Relaxed crystal structures

TiKrCl3 (P63/mmc), relaxed in r2SCAN:
{"group": "P6_3/mmc", "cell": {"a": 7.944, "c": 5.777}, "sites": [["Kr", "2c", "1/3", "2/3", 0.25], ["Ti", "2a", 0, 0, 0], ["Cl", "6h", 0.8595, 0.719, 0.25]]}

MoKrCl3 (P63/mmc), relaxed in r2SCAN:
{"group": "P6_3/mmc", "cell": {"a": 7.872, "c": 5.992}, "sites": [["Kr", "2c", "1/3", "2/3", 0.25], ["Mo", "2a", 0, 0, 0], ["Cl", "6h", 0.8578, 0.7156, 0.25]]}

MoKrCl3 (P63/mmc), relaxed in HSE06:
{"group": "P6_3/mmc", "cell": {"a": 8.851, "c": 6.013}, "sites": [["Kr", "2c", "1/3", "2/3", 0.25], ["Mo", "2a", 0, 0, 0], ["Cl", "6h", 0.8746, 0.7492, 0.25]]}
